Relaxed structures from a DFT study of F on O's site in amorphous In-Zn oxide (In:Zn = 2:1)

They can include metastable forms and reference structures, such as a clean host or a free molecule. Learned potentials proposed many of the starting structures, and made any amorphous part.

A periodic cell (FIn48O95Zn24, charge +1), relaxed in r2SCAN:
168
Lattice="13.0295 0 0 0 13.0295 0 0 0 13.0295" pbc="T T T"
In 7.165 11.391 0.082
O 0.325 11.857 0.095
O 0.194 2.182 0.183
In 8.969 6.356 0.169
O 9.44 2.676 0.333
O 10.956 5.428 0.32
O 6.771 6.273 0.528
O 0.406 6.745 0.619
In 7.69 1.604 0.762
In 2.182 2.256 0.77
Zn 1.737 5.3 0.808
O 10.086 8.117 0.844
O 4.273 1.959 1.042
O 3.243 6.606 0.952
In 12.28 10.335 1.031
Zn 2.067 11.88 1.028
O 5.236 10.291 1.146
Zn 4.777 0.038 1.312
In 12.484 0.564 1.318
In 6.429 8.396 1.347
In 1.771 8.27 1.433
In 10.698 3.754 1.623
In 6.951 4.494 1.628
O 7.842 10.053 1.596
O 6.764 12.81 1.605
In 11.684 6.861 1.794
O 1.56 0.563 1.941
O 2.253 3.952 2.042
O 8.91 5.098 2.118
O 11.538 11.885 2.119
O 2.21 10.296 2.246
O 12.762 8.799 2.301
O 11.519 2.029 2.48
O 6.77 2.505 2.463
Zn 9.261 9 2.548
Zn 4.748 2.813 2.711
O 5.322 4.763 2.906
O 11.821 5.016 2.909
In 3.891 6.36 2.896
O 7.785 7.735 2.996
In 4.34 10.343 3.008
O 4.205 12.46 3.03
O 5.028 8.13 3.056
O 8.964 0.354 3.335
In 7.583 11.657 3.317
O 2.078 7.348 3.393
O 10.525 7.649 3.462
Zn 2.658 0.428 3.591
Zn 10.453 11.925 3.652
O 3.399 2.218 3.994
Zn 2.281 3.782 3.95
In 9.017 6.188 3.953
O 9.288 10.436 4.008
Zn 1.605 10.755 4.083
In 10.492 1.689 4.229
In 7.383 1.71 4.315
O 6.162 10.393 4.266
In 12.173 8.57 4.394
O 8.92 3.054 4.542
In 6.51 8.288 4.634
O 3.567 5.395 4.768
O 1.478 12.546 4.84
In 12.136 4.696 4.927
O 3.49 10.51 4.934
O 11.337 12.977 5.032
In 5.578 4.872 5.122
O 7.16 6.206 5.105
O 6.941 12.882 5.141
In 1.743 6.433 5.258
O 12.715 6.737 5.301
O 0.732 9.545 5.297
O 5.907 2.852 5.403
O 1.218 4.327 5.467
Zn 5.266 11.741 5.534
O 10.2 5.573 5.61
Zn 0.034 0.512 5.657
Zn 4.233 1.863 5.682
O 11.47 2.904 5.672
Zn 9.304 9.72 5.87
O 11.111 9.065 6.168
O 4.122 0.075 6.31
O 7.789 8.53 6.308
In 3.09 9.126 6.336
In 9.552 3.64 6.482
Zn 2.454 12.237 6.548
O 4.988 8.288 6.713
O 1.056 1.645 6.838
Zn 10.693 12.591 6.91
In 11.276 6.978 7.043
O 9.393 1.029 7.102
O 2.341 7.317 7.062
O 7.739 4.28 7.188
O 5.453 5.438 7.231
O 9.223 11.235 7.15
In 7.639 12.803 7.203
In 7.562 6.354 7.31
In 12.927 10.068 7.263
In 1.941 3.482 7.403
Zn 6.444 9.453 7.39
O 2.052 10.517 7.445
O 12.562 12.167 7.364
O 3.904 2.689 7.494
O 5.972 11.343 7.46
In 5.989 3.354 7.77
O 12.7 5.4 7.762
O 6.433 1.301 7.996
O 9.464 6.82 8.051
Zn 4.377 0.753 8.181
In 4.138 6.702 8.156
O 12.675 8.168 8.165
O 10.14 3.698 8.444
Zn 1.019 6.612 8.544
In 0.578 0.625 8.606
O 2.66 5.179 8.698
Zn 9.986 1.766 8.779
O 2.572 12.918 8.755
In 12.091 3.826 8.92
O 7.137 9.56 9.211
In 9.127 10.635 9.161
O 11.896 1.63 9.316
Zn 2.203 10.863 9.323
O 1.11 3.056 9.435
O 7.837 12.357 9.496
O 7.005 6.505 9.609
In 5.811 11.368 9.648
O 0.351 10.388 9.711
O 6.117 3.246 9.889
O 4.213 7.786 9.925
O 10.114 9.042 9.98
O 10.696 11.934 9.997
O 5.033 0.315 10.072
In 6.922 1.33 10.143
In 9.271 6.868 10.078
In 12.331 8.566 10.233
O 3.734 10.905 10.391
O 9.027 1.871 10.464
O 0.959 7.139 10.464
In 2.671 4.133 10.555
In 6.342 8.294 10.687
O 0.86 0.254 10.769
In 3.1 0.142 10.944
O 11.23 6.88 10.873
O 11.672 3.85 11.042
In 6.699 4.83 11.025
Zn 2.596 7.966 10.994
In 12.483 11.683 11.129
In 12.893 2.112 11.216
In 9.391 12.969 11.248
O 8.752 5.131 11.411
Zn 9.748 3.418 11.52
O 6.146 10.508 11.539
O 3.097 2.252 11.629
O 4.525 4.851 11.585
O 8.269 7.897 11.751
In 12.58 5.684 11.862
O 7.413 0.409 12.092
O 1.339 4.577 12.069
In 9.787 9.313 12.12
O 11.867 9.768 12.097
F 11.297 0.491 12.235
Zn 4.797 2.935 12.407
In 4.154 10.181 12.378
O 9.128 11.232 12.371
O 5.29 8.181 12.499
O 2.377 9.064 12.564
Zn 4.646 6.406 12.682
O 6.638 3.38 12.816
O 3.564 12.303 12.869

A periodic cell (FIn48O95Zn24, charge +1), relaxed in HSE06:
168
Lattice="13.0295 0 0 0 13.0295 0 0 0 13.0295" pbc="T T T"
O 0.223 2.151 0.148
In 7.169 11.394 0.081
O 0.326 11.851 0.091
In 8.957 6.361 0.158
O 9.412 2.702 0.347
O 10.938 5.433 0.316
O 6.79 6.293 0.562
O 0.397 6.742 0.623
In 7.672 1.622 0.751
In 2.181 2.238 0.784
Zn 1.734 5.295 0.808
O 10.065 8.111 0.833
O 4.265 1.96 1.04
O 3.252 6.588 0.967
In 12.293 10.341 1.03
Zn 2.066 11.873 1.034
O 5.209 10.265 1.157
Zn 4.772 0.03 1.307
In 12.482 0.569 1.302
In 1.768 8.257 1.441
In 6.422 8.407 1.352
In 10.673 3.77 1.627
In 6.953 4.502 1.634
O 7.82 10.057 1.592
O 6.765 12.808 1.593
In 11.672 6.865 1.775
O 1.546 0.56 1.943
O 2.22 3.929 2.038
O 8.9 5.101 2.135
O 11.554 11.89 2.108
O 12.753 8.799 2.286
O 2.207 10.28 2.25
O 11.496 2.032 2.446
O 6.778 2.505 2.463
Zn 9.255 9.009 2.538
Zn 4.753 2.815 2.709
O 5.327 4.766 2.904
O 11.807 5.024 2.897
In 3.907 6.372 2.904
O 7.793 7.749 3.005
In 4.333 10.34 3.016
O 4.183 12.441 3.014
O 5.048 8.123 3.075
O 8.961 0.35 3.338
In 7.584 11.664 3.313
O 2.085 7.332 3.39
O 10.529 7.644 3.439
Zn 2.654 0.43 3.588
Zn 10.452 11.944 3.631
In 9.016 6.207 3.947
O 3.408 2.215 3.999
Zn 2.29 3.779 3.952
O 9.286 10.45 3.996
Zn 1.614 10.736 4.095
In 10.505 1.697 4.21
In 7.391 1.706 4.31
O 6.163 10.403 4.259
In 12.162 8.544 4.385
O 8.927 3.021 4.559
In 6.539 8.304 4.621
O 3.58 5.401 4.757
O 1.495 12.538 4.849
In 12.14 4.717 4.906
O 3.491 10.457 4.94
O 11.338 12.996 5.024
In 5.583 4.877 5.124
O 7.156 6.213 5.104
O 6.957 12.891 5.146
In 1.754 6.428 5.253
O 12.729 6.73 5.299
O 0.669 9.569 5.277
O 5.918 2.863 5.389
O 1.229 4.335 5.479
Zn 5.293 11.741 5.548
O 11.468 2.936 5.627
O 10.198 5.589 5.593
Zn 0.046 0.492 5.657
Zn 4.258 1.856 5.679
Zn 9.3 9.723 5.865
O 11.09 9.026 6.149
O 4.133 0.066 6.311
O 7.773 8.535 6.303
In 3.133 9.124 6.392
In 9.566 3.663 6.462
Zn 2.468 12.223 6.549
O 4.985 8.284 6.801
O 1.032 1.648 6.862
Zn 10.685 12.576 6.891
In 11.264 6.985 7.046
O 2.35 7.311 7.047
O 9.393 0.997 7.127
O 7.747 4.278 7.172
O 5.459 5.429 7.234
In 12.924 10.059 7.229
O 9.22 11.217 7.171
In 7.645 12.8 7.214
In 7.562 6.339 7.308
In 1.956 3.462 7.41
Zn 6.459 9.449 7.42
O 2.044 10.502 7.443
O 12.557 12.144 7.364
O 3.917 2.688 7.485
O 5.989 11.344 7.479
In 6.01 3.346 7.762
O 12.662 5.432 7.792
O 6.441 1.299 7.996
O 9.452 6.811 8.056
Zn 4.381 0.753 8.18
In 4.139 6.679 8.171
O 12.652 8.2 8.158
O 10.162 3.68 8.407
Zn 1.007 6.628 8.531
In 0.563 0.602 8.604
O 2.667 5.164 8.696
Zn 10 1.764 8.782
O 2.562 12.919 8.757
In 12.09 3.835 8.922
O 7.13 9.57 9.247
In 9.13 10.65 9.181
O 11.917 1.64 9.32
Zn 2.193 10.877 9.322
O 1.106 3.085 9.436
O 7.833 12.354 9.508
O 7.004 6.498 9.612
O 0.355 10.39 9.749
In 5.813 11.37 9.667
O 6.156 3.239 9.874
O 4.211 7.753 9.936
O 10.113 9.055 9.98
O 10.695 11.94 10.025
O 5.034 0.315 10.07
In 6.931 1.32 10.134
In 9.275 6.873 10.077
In 12.325 8.58 10.225
O 0.949 7.168 10.441
O 3.734 10.903 10.389
O 9.032 1.86 10.466
In 2.663 4.146 10.559
In 6.342 8.277 10.685
O 0.858 0.252 10.758
In 3.103 0.147 10.942
O 11.231 6.896 10.873
O 11.681 3.854 11.036
In 6.703 4.821 11.007
Zn 2.586 7.968 10.995
In 12.484 11.683 11.139
In 12.925 2.13 11.192
In 9.39 12.969 11.261
O 8.742 5.134 11.408
Zn 9.746 3.416 11.527
O 3.087 2.261 11.622
O 4.536 4.857 11.572
O 6.128 10.533 11.561
O 8.281 7.891 11.73
In 12.565 5.694 11.86
O 1.332 4.617 12.05
O 7.422 0.425 12.095
In 9.789 9.308 12.113
O 11.853 9.777 12.112
F 11.271 0.476 12.274
O 9.101 11.213 12.343
Zn 4.781 2.954 12.414
In 4.155 10.181 12.379
O 5.315 8.177 12.493
O 2.405 9.043 12.586
Zn 4.655 6.406 12.695
O 6.624 3.402 12.831
O 3.553 12.301 12.858
